Relaxed structures: P2/c Lu2WO6(101) on P4/mbm KAlF4(001)

1 cell of Lu2WO6(101) on 3 of KAlF4(001), with [010] along [100]; the film is strained by +0.4% and −4.4% in the plane and +2.0% along its normal. The learned potential PET-MAD placed the film on the substrate, for up to three pairs of terminations. DFT then relaxed up to 6 Å on each side of the interface, with the rest of the substrate held and the rest of the film rigid, and the same atoms of each slab alone.

The interface (18 Al, 72 F, 18 K, 28 Lu, 84 O and 14 W atoms), relaxed in r2SCAN+rVV10:
234
Lattice="4.9816 0 0 0 14.9447 0 0 0 51.2" pbc="T T F"
K 4.971 2.484 6.548
K 4.971 7.466 6.548
K 4.971 12.448 6.548
F 2.482 2.501 7.202
F 4.96 4.974 7.202
F 2.482 7.482 7.202
F 4.96 9.956 7.202
F 2.482 12.464 7.202
F 4.96 14.937 7.202
Al 4.971 0 8.974
F 1.517 0.964 8.971
F 4.023 1.542 8.972
Al 2.48 2.493 8.974
F 0.935 3.437 8.975
F 3.441 4.021 8.994
Al 4.971 4.981 8.974
F 1.517 5.946 8.971
F 4.023 6.524 8.972
Al 2.48 7.474 8.974
F 0.935 8.418 8.975
F 3.441 9.003 8.994
Al 4.971 9.963 8.974
F 1.517 10.927 8.971
F 4.023 11.505 8.972
Al 2.48 12.456 8.974
F 0.935 13.4 8.975
F 3.441 13.985 8.994
F 4.978 0.007 10.745
F 2.476 2.484 10.746
F 4.978 4.989 10.745
F 2.476 7.465 10.746
F 4.978 9.97 10.745
F 2.476 12.447 10.746
K 2.491 0 12.056
K 0 2.491 12.056
K 2.491 4.982 12.056
K 0 7.472 12.056
K 2.491 9.963 12.056
K 0 12.454 12.056
F 0 0 13.35
F 2.491 2.491 13.35
F 0 4.982 13.35
F 2.491 7.472 13.35
F 0 9.963 13.35
F 2.491 12.454 13.35
Al 0 0 15.118
F 1.546 0.945 15.118
F 4.037 1.546 15.118
Al 2.491 2.491 15.118
F 0.945 3.436 15.118
F 3.436 4.037 15.118
Al 0 4.982 15.118
F 1.546 5.926 15.118
F 4.037 6.527 15.118
Al 2.491 7.472 15.118
F 0.945 8.417 15.118
F 3.436 9.018 15.118
Al 0 9.963 15.118
F 1.546 10.908 15.118
F 4.037 11.509 15.118
Al 2.491 12.454 15.118
F 0.945 13.399 15.118
F 3.436 14 15.118
F 0 0 16.886
F 2.491 2.491 16.886
F 0 4.982 16.886
F 2.491 7.472 16.886
F 0 9.963 16.886
F 2.491 12.454 16.886
K 2.491 0 18.18
K 0 2.491 18.18
K 2.491 4.982 18.18
K 0 7.472 18.18
K 2.491 9.963 18.18
K 0 12.454 18.18
F 4.878 0.154 19.492
F 2.589 2.4 19.516
F 4.888 5.104 19.53
F 2.594 7.324 19.523
F 4.874 10.052 19.477
F 2.623 12.354 19.463
F 0.928 8.397 21.032
F 0.943 13.39 20.966
F 0.924 3.434 21.086
F 3.413 8.987 21.236
Al 4.963 9.937 21.239
F 1.523 10.883 21.193
Al 2.464 12.43 21.221
F 3.423 13.966 21.219
Al 4.97 14.91 21.247
F 1.516 0.929 21.254
Al 2.456 2.466 21.279
F 3.396 4.008 21.253
Al 4.934 4.949 21.29
F 1.478 5.919 21.331
Al 2.453 7.461 21.281
F 3.983 11.455 21.418
F 3.974 1.481 21.481
F 3.953 6.458 21.495
F 2.314 2.57 23.044
F 0.084 9.81 22.984
F 2.295 12.514 22.975
F 0.112 14.716 22.995
F 4.966 4.774 23.076
F 2.339 7.581 23.05
K 2.624 0.039 23.567
K 2.45 5.073 23.57
K 2.571 10.066 23.623
O 4.132 1.285 25.636
O 3.769 13.474 25.822
O 1.413 6.061 25.881
O 4.022 8.941 25.891
O 1.596 0.13 26.034
O 1.031 10.776 26.003
W 4.86 14.751 26.485
Lu 2.686 7.437 26.715
Lu 0.215 4.806 26.834
Lu 2.208 12.363 26.968
Lu 2.693 1.749 27.088
W 0.017 9.81 27.124
O 1.526 3.403 27.612
O 1.252 8.539 27.732
O 0.526 13.384 27.71
O 3.575 5.819 27.8
O 3.689 11 27.788
O 4.346 0.731 28.037
O 3.908 3.384 28.407
O 3.826 8.464 28.453
O 1.067 5.621 28.641
O 1.128 10.948 28.586
O 2.978 13.449 28.739
O 1.853 0.847 28.826
W 2.543 4.566 29.058
Lu 4.715 12.288 29.408
Lu 0.242 2.071 29.622
Lu 2.411 9.586 29.56
Lu 4.692 6.972 29.663
W 2.455 14.575 30.097
O 1.935 3.343 30.275
O 3.058 5.717 30.379
O 1.092 8.256 30.63
O 1.055 13.488 30.604
O 3.822 0.843 30.727
O 3.902 10.718 30.705
O 3.531 13.359 31.23
O 1.389 0.887 31.3
O 3.625 8.275 31.273
O 4.422 3.439 31.395
O 1.421 10.576 31.39
O 0.542 5.735 31.491
W 4.97 9.504 31.878
Lu 2.775 2.269 32.162
Lu 2.135 7.026 32.327
Lu 0.012 14.5 32.327
Lu 2.777 11.783 32.492
W 4.97 4.549 32.775
O 0.546 8.322 33.163
O 1.424 3.483 33.264
O 4.423 10.612 33.26
O 3.489 0.684 33.448
O 3.563 5.691 33.38
O 1.39 13.169 33.351
O 3.919 3.307 33.951
O 1.036 5.767 34.038
O 3.844 13.237 34.014
O 1.002 0.505 34.134
O 2.985 8.32 34.134
O 1.884 10.619 34.233
W 2.438 14.382 34.617
Lu 4.629 7.148 34.902
Lu 2.412 4.436 35.068
Lu 0.289 11.907 35.07
Lu 4.63 1.719 35.232
W 2.436 9.429 35.515
O 1.879 13.202 35.906
O 2.985 0.546 36
O 0.997 8.367 36
O 1.035 3.104 36.094
O 3.842 10.573 36.121
O 3.918 5.565 36.189
O 3.485 8.186 36.688
O 3.561 3.177 36.754
O 1.389 10.645 36.781
O 1.421 5.389 36.871
O 4.422 13.197 36.876
O 0.542 0.548 36.972
W 4.97 4.318 37.359
Lu 2.775 12.027 37.642
Lu 2.135 1.839 37.808
Lu 0.012 9.313 37.808
Lu 2.777 6.596 37.973
W 4.97 14.307 38.256
O 0.546 3.135 38.644
O 4.423 5.425 38.741
O 1.424 13.241 38.745
O 1.39 7.982 38.832
O 3.563 0.505 38.86
O 3.489 10.442 38.928
O 3.813 8.031 39.443
O 1.056 0.593 39.518
O 3.929 13.07 39.459
O 1.031 10.305 39.57
O 3.054 3.153 39.767
O 1.923 5.502 39.879
W 2.441 9.233 40.069
Lu 4.661 1.869 40.501
Lu 0.222 6.779 40.537
Lu 2.401 14.2 40.593
Lu 4.715 11.512 40.78
W 2.527 4.29 41.097
O 1.838 8.017 41.34
O 2.966 10.341 41.439
O 1.069 3.195 41.526
O 1.141 12.839 41.616
O 3.807 0.379 41.717
O 3.896 5.443 41.746
O 4.334 8.097 42.18
O 3.539 3.028 42.362
O 3.69 12.811 42.426
O 1.235 0.302 42.463
O 1.512 5.439 42.536
O 0.515 10.383 42.515
Lu 2.646 7.109 43.123
W 0.001 14.002 43.097
Lu 2.21 11.431 43.248
Lu 0.197 4.02 43.31
Lu 2.64 1.451 43.492
W 4.846 9.022 43.734
O 1.558 8.701 44.243
O 0.971 12.998 44.218
O 4.054 14.934 44.315
O 1.343 2.786 44.392
O 3.765 10.296 44.423
O 4.122 7.521 44.584

The strained slab of P2/c Lu2WO6(101) alone (28 Lu, 84 O and 14 W atoms), relaxed in r2SCAN+rVV10:
126
Lattice="4.9816 0 0 0 14.9447 0 0 0 33.6" pbc="T T F"
O 4.152 1.3 7.351
O 3.795 13.467 7.538
O 1.311 6.179 7.571
O 4.052 8.907 7.614
O 1.591 0.112 7.714
O 0.987 10.817 7.725
W 4.867 14.752 8.21
Lu 2.674 7.444 8.449
Lu 0.234 4.853 8.578
Lu 2.206 12.36 8.701
Lu 2.686 1.73 8.788
W 0.011 9.815 8.843
O 1.592 3.446 9.276
O 0.535 13.408 9.449
O 3.566 5.828 9.512
O 1.263 8.574 9.469
O 3.687 11.001 9.52
O 4.343 0.749 9.756
O 3.95 3.408 10.151
O 3.829 8.472 10.184
O 1.139 10.974 10.309
O 1.081 5.639 10.37
O 1.851 0.854 10.547
O 2.986 13.46 10.461
W 2.56 4.563 10.777
Lu 4.715 12.291 11.135
Lu 2.409 9.596 11.286
Lu 0.235 2.062 11.359
Lu 4.695 6.981 11.392
W 2.454 14.578 11.821
O 1.932 3.339 11.98
O 3.068 5.713 12.099
O 1.054 13.494 12.328
O 1.094 8.26 12.36
O 3.903 10.724 12.434
O 3.819 0.844 12.457
O 1.389 0.89 13.029
O 3.626 8.278 13.002
O 3.527 13.364 12.956
O 4.422 3.442 13.123
O 1.421 10.579 13.119
O 0.542 5.739 13.22
W 4.97 9.508 13.607
Lu 2.775 2.273 13.89
Lu 2.135 7.029 14.056
Lu 0.012 14.504 14.056
Lu 2.777 11.787 14.221
W 4.97 4.552 14.504
O 0.546 8.325 14.892
O 1.424 3.487 14.993
O 4.423 10.615 14.989
O 3.563 5.695 15.108
O 1.39 13.172 15.08
O 3.489 0.687 15.177
O 3.919 3.31 15.68
O 3.844 13.241 15.743
O 1.036 5.771 15.767
O 1.002 0.509 15.863
O 2.984 8.324 15.863
O 1.884 10.622 15.962
W 2.437 14.386 16.346
Lu 4.629 7.152 16.631
Lu 2.412 4.439 16.796
Lu 0.289 11.91 16.799
Lu 4.63 1.722 16.961
W 2.436 9.432 17.244
O 1.879 13.205 17.634
O 2.985 0.549 17.729
O 0.997 8.371 17.729
O 1.034 3.107 17.823
O 3.918 5.568 17.918
O 3.842 10.576 17.85
O 3.485 8.189 18.417
O 3.561 3.18 18.483
O 1.389 10.648 18.51
O 1.421 5.393 18.6
O 4.422 13.2 18.604
O 0.542 0.552 18.701
W 4.97 4.321 19.088
Lu 2.775 12.031 19.371
Lu 2.135 1.842 19.537
Lu 0.012 9.317 19.537
Lu 2.777 6.6 19.702
W 4.97 14.31 19.985
O 0.546 3.138 20.373
O 4.423 5.428 20.47
O 1.424 13.244 20.474
O 3.563 0.508 20.589
O 1.39 7.985 20.561
O 3.489 10.445 20.657
O 1.056 0.596 21.247
O 3.813 8.035 21.172
O 3.929 13.073 21.188
O 1.031 10.308 21.298
O 3.054 3.157 21.496
O 1.923 5.505 21.608
W 2.441 9.236 21.797
Lu 4.66 1.872 22.23
Lu 0.221 6.782 22.266
Lu 2.401 14.203 22.322
Lu 4.715 11.516 22.509
W 2.527 4.293 22.826
O 1.838 8.021 23.069
O 2.966 10.344 23.168
O 1.069 3.198 23.254
O 1.141 12.842 23.345
O 3.807 0.382 23.446
O 3.896 5.446 23.475
O 4.334 8.1 23.909
O 3.539 3.032 24.091
O 1.235 0.305 24.192
O 0.515 10.386 24.244
O 3.69 12.814 24.154
O 1.511 5.443 24.265
W 0.001 14.005 24.826
Lu 2.646 7.112 24.852
Lu 0.197 4.024 25.038
Lu 2.21 11.435 24.977
Lu 2.64 1.454 25.221
W 4.845 9.025 25.462
O 0.971 13.002 25.947
O 1.558 8.704 25.972
O 4.054 14.937 26.044
O 1.343 2.789 26.121
O 3.765 10.299 26.151
O 4.122 7.524 26.313

The interface (18 Al, 72 F, 18 K, 28 Lu, 84 O and 14 W atoms), relaxed in r2SCAN+rVV10:
234
Lattice="4.9816 0 0 0 14.9447 0 0 0 51.84" pbc="T T F"
K 4.971 2.484 6.791
K 4.971 7.466 6.791
K 4.971 12.448 6.791
F 2.482 2.501 7.446
F 4.96 4.974 7.446
F 2.482 7.482 7.446
F 4.96 9.956 7.446
F 2.482 12.464 7.446
F 4.96 14.937 7.446
Al 4.971 0 9.218
F 1.517 0.964 9.215
F 4.023 1.542 9.216
Al 2.48 2.493 9.218
F 0.935 3.437 9.218
F 3.441 4.021 9.238
Al 4.971 4.981 9.218
F 1.517 5.946 9.215
F 4.023 6.524 9.216
Al 2.48 7.474 9.218
F 0.935 8.418 9.218
F 3.441 9.003 9.238
Al 4.971 9.963 9.218
F 1.517 10.927 9.215
F 4.023 11.505 9.216
Al 2.48 12.456 9.218
F 0.935 13.4 9.218
F 3.441 13.985 9.238
F 4.978 0.007 10.989
F 2.476 2.484 10.989
F 4.978 4.989 10.989
F 2.476 7.465 10.989
F 4.978 9.97 10.989
F 2.476 12.447 10.989
K 2.491 0 12.3
K 0 2.491 12.3
K 2.491 4.982 12.3
K 0 7.472 12.3
K 2.491 9.963 12.3
K 0 12.454 12.3
F 0 0 13.593
F 2.491 2.491 13.593
F 0 4.982 13.593
F 2.491 7.472 13.593
F 0 9.963 13.593
F 2.491 12.454 13.593
Al 0 0 15.362
F 1.546 0.945 15.362
F 4.037 1.546 15.362
Al 2.491 2.491 15.362
F 0.945 3.436 15.362
F 3.436 4.037 15.362
Al 0 4.982 15.362
F 1.546 5.926 15.362
F 4.037 6.527 15.362
Al 2.491 7.472 15.362
F 0.945 8.417 15.362
F 3.436 9.018 15.362
Al 0 9.963 15.362
F 1.546 10.908 15.362
F 4.037 11.509 15.362
Al 2.491 12.454 15.362
F 0.945 13.399 15.362
F 3.436 14 15.362
F 0 0 17.13
F 2.491 2.491 17.13
F 0 4.982 17.13
F 2.491 7.472 17.13
F 0 9.963 17.13
F 2.491 12.454 17.13
K 2.491 0 18.424
K 0 2.491 18.424
K 2.491 4.982 18.424
K 0 7.472 18.424
K 2.491 9.963 18.424
K 0 12.454 18.424
F 2.367 7.54 19.675
F 0.129 9.811 19.656
F 2.366 12.645 19.693
F 0.128 0.027 19.824
F 0.089 4.745 19.782
F 2.46 2.552 19.887
F 4.059 11.523 21.096
F 4.059 6.514 21.195
F 1.593 5.942 21.429
Al 2.532 7.489 21.43
F 3.461 9.037 21.358
Al 0.016 9.987 21.406
F 1.566 10.941 21.368
Al 2.545 12.46 21.435
Al 0.046 5.008 21.528
F 3.519 14.008 21.509
Al 0.063 0.029 21.594
F 4.067 1.548 21.564
F 1.008 8.472 21.637
F 1.597 0.979 21.659
Al 2.541 2.509 21.665
F 3.501 4.034 21.661
F 1.04 13.456 21.693
F 1.039 3.499 21.807
F 4.845 10.18 23.133
F 2.718 7.429 23.175
F 2.72 12.293 23.166
F 4.975 5.266 23.264
F 0.021 0.071 23.395
F 2.607 2.434 23.495
K 2.325 9.878 23.753
K 2.541 14.69 23.849
K 2.489 5.058 23.875
O 0.808 8.676 25.698
O 0.972 11.358 25.915
O 4.127 4.178 26.122
O 3.467 13.705 26.111
O 1.213 5.961 26.167
O 3.254 9.793 26.293
W 0.036 10.008 26.655
Lu 2.675 12.08 27.041
Lu 2.792 2.899 27.14
Lu 4.906 14.643 27.086
Lu 2.121 7.8 27.15
W 0.088 5.204 27.29
O 3.797 6.461 27.784
O 3.655 1.216 27.895
O 1.219 3.888 28.035
O 4.477 11.369 28.018
O 0.612 8.986 28.116
O 1.484 13.609 28.084
O 1.193 1.147 28.514
O 3.788 3.85 28.68
O 1.173 6.371 28.727
O 3.043 8.804 28.941
O 3.989 13.923 28.894
O 1.958 11.152 28.984
W 2.471 14.905 29.277
Lu 4.738 7.699 29.661
Lu 4.766 2.286 29.804
Lu 2.382 4.968 29.819
Lu 0.315 12.38 29.761
W 2.481 9.971 30.265
O 2.982 1.238 30.514
O 1.882 13.796 30.582
O 1.065 3.642 30.821
O 1.109 8.853 30.829
O 3.911 6.106 30.858
O 3.842 11.157 30.895
O 3.577 8.719 31.418
O 3.607 3.701 31.469
O 1.386 11.224 31.485
O 1.418 5.969 31.575
O 4.419 13.777 31.579
O 0.539 1.128 31.676
W 4.967 4.897 32.063
Lu 2.772 12.607 32.346
Lu 2.132 2.419 32.512
Lu 0.009 9.893 32.512
Lu 2.774 7.176 32.677
W 4.967 14.886 32.96
O 0.543 3.715 33.348
O 4.42 6.005 33.444
O 1.421 13.821 33.449
O 1.387 8.562 33.536
O 3.561 1.084 33.564
O 3.486 11.021 33.633
O 3.916 13.645 34.136
O 1.033 1.16 34.223
O 3.841 8.63 34.199
O 2.982 3.713 34.319
O 0.999 10.843 34.319
O 1.881 6.011 34.418
W 2.434 9.775 34.802
Lu 4.627 2.541 35.087
Lu 0.286 7.3 35.255
Lu 2.409 14.773 35.252
Lu 4.627 12.057 35.417
W 2.433 4.822 35.7
O 1.876 8.594 36.09
O 0.994 3.76 36.185
O 2.982 10.883 36.185
O 3.839 5.966 36.306
O 1.032 13.441 36.279
O 3.915 0.958 36.374
O 3.482 3.579 36.873
O 3.558 13.514 36.938
O 1.386 6.037 36.966
O 1.418 0.782 37.056
O 4.419 8.59 37.06
O 0.539 10.886 37.157
W 4.967 14.655 37.544
Lu 2.772 7.42 37.827
Lu 0.009 4.706 37.993
Lu 2.132 12.177 37.993
Lu 2.774 1.989 38.158
W 4.967 9.7 38.441
O 0.543 13.472 38.829
O 4.42 0.818 38.925
O 1.421 8.634 38.93
O 1.387 3.375 39.017
O 3.561 10.842 39.045
O 3.486 5.834 39.113
O 3.826 3.439 39.655
O 1.039 5.702 39.745
O 3.933 8.468 39.673
O 1.04 10.936 39.696
O 1.86 0.777 39.959
O 2.982 13.361 40.005
W 2.449 4.614 40.285
Lu 2.357 9.587 40.711
Lu 4.77 12.314 40.731
Lu 0.289 2.23 40.786
Lu 4.706 6.879 40.922
W 2.473 14.626 41.254
O 3.993 0.659 41.623
O 1.944 3.435 41.572
O 2.985 5.789 41.617
O 3.745 10.75 41.827
O 1.136 8.213 41.872
O 1.226 13.413 42.041
O 1.522 0.957 42.482
O 0.562 5.597 42.509
O 1.165 10.68 42.499
O 4.461 3.199 42.583
O 3.681 13.39 42.62
O 3.741 8.171 42.82
W 0.053 9.397 43.301
Lu 2.743 11.726 43.335
Lu 2.088 6.763 43.486
Lu 4.899 14.915 43.454
Lu 2.638 2.494 43.603
W 4.974 4.557 43.965
O 3.217 4.769 44.322
O 4.131 10.518 44.433
O 1.13 8.637 44.458
O 3.519 0.897 44.553
O 0.894 3.194 44.723
O 0.748 5.88 44.952

The strained slab of P2/c Lu2WO6(101) alone (28 Lu, 84 O and 14 W atoms), relaxed in r2SCAN+rVV10:
126
Lattice="4.9816 0 0 0 14.9447 0 0 0 33.6" pbc="T T F"
O 0.791 8.684 7.192
O 0.936 11.382 7.427
O 3.54 13.659 7.594
O 4.119 4.067 7.689
O 1.125 5.956 7.665
O 3.249 9.815 7.791
W 0.025 10.012 8.163
Lu 2.679 12.066 8.533
Lu 4.922 14.601 8.644
Lu 2.086 7.79 8.657
Lu 2.755 2.851 8.779
W 0.051 5.178 8.815
O 3.741 6.413 9.312
O 3.707 1.188 9.46
O 4.473 11.364 9.548
O 1.186 3.898 9.602
O 0.593 8.972 9.622
O 1.527 13.607 9.612
O 1.25 1.166 10.026
O 1.14 6.368 10.235
O 3.758 3.82 10.264
O 3.024 8.786 10.464
O 1.959 11.136 10.505
O 4.015 13.905 10.451
W 2.499 14.893 10.818
Lu 4.728 7.7 11.184
Lu 0.323 12.354 11.298
Lu 4.789 2.275 11.352
Lu 2.369 4.991 11.354
W 2.48 9.963 11.792
O 2.993 1.228 12.058
O 1.886 13.789 12.115
O 1.097 8.856 12.35
O 1.074 3.641 12.363
O 3.916 6.106 12.392
O 3.841 11.152 12.426
O 3.571 8.717 12.95
O 3.611 3.702 13.018
O 1.39 11.22 13.024
O 1.422 5.964 13.114
O 4.423 13.772 13.118
O 0.543 1.124 13.215
W 4.971 4.893 13.602
Lu 2.776 12.602 13.886
Lu 2.136 2.414 14.051
Lu 0.013 9.889 14.051
Lu 2.778 7.172 14.216
W 4.971 14.882 14.499
O 0.547 3.71 14.887
O 4.425 6 14.983
O 1.425 13.816 14.988
O 3.564 1.08 15.103
O 1.391 8.557 15.075
O 3.49 11.017 15.171
O 3.845 8.626 15.738
O 3.92 13.64 15.675
O 1.037 1.155 15.762
O 2.986 3.708 15.858
O 1.003 10.838 15.858
O 1.885 6.007 15.957
W 2.438 9.77 16.341
Lu 4.63 2.537 16.626
Lu 0.29 7.295 16.794
Lu 2.413 14.769 16.791
Lu 4.631 12.052 16.956
W 2.437 4.817 17.239
O 1.88 8.59 17.629
O 0.998 3.756 17.724
O 2.986 10.879 17.724
O 3.843 5.961 17.845
O 1.036 13.437 17.818
O 3.919 0.953 17.913
O 3.486 3.574 18.412
O 1.39 6.033 18.505
O 3.562 13.509 18.477
O 1.422 0.777 18.595
O 4.423 8.585 18.599
O 0.543 10.881 18.696
W 4.971 14.65 19.083
Lu 2.776 7.415 19.366
Lu 0.013 4.702 19.532
Lu 2.136 12.172 19.532
Lu 2.778 1.985 19.697
W 4.971 9.695 19.98
O 0.547 13.468 20.368
O 4.425 0.813 20.464
O 1.425 8.629 20.469
O 1.391 3.37 20.556
O 3.564 10.837 20.584
O 3.49 5.83 20.652
O 3.83 3.434 21.194
O 3.937 8.463 21.212
O 1.044 10.931 21.235
O 1.043 5.697 21.284
O 1.864 0.772 21.498
O 2.986 13.356 21.544
W 2.453 4.609 21.824
Lu 2.361 9.582 22.25
Lu 0.293 2.225 22.325
Lu 4.774 12.309 22.27
Lu 4.71 6.874 22.461
W 2.477 14.621 22.793
O 1.948 3.43 23.111
O 3.997 0.654 23.162
O 2.989 5.784 23.156
O 1.14 8.208 23.411
O 3.749 10.746 23.366
O 1.23 13.409 23.58
O 1.526 0.952 24.021
O 0.566 5.593 24.048
O 1.169 10.675 24.038
O 4.465 3.194 24.122
O 3.685 13.385 24.159
O 3.745 8.166 24.359
W 0.057 9.392 24.84
Lu 2.747 11.722 24.874
Lu 2.092 6.758 25.025
Lu 4.902 14.911 24.993
Lu 2.642 2.489 25.142
W 4.978 4.552 25.503
O 3.221 4.764 25.861
O 1.134 8.633 25.997
O 4.135 10.513 25.972
O 3.523 0.893 26.092
O 0.898 3.189 26.262
O 0.752 5.875 26.491
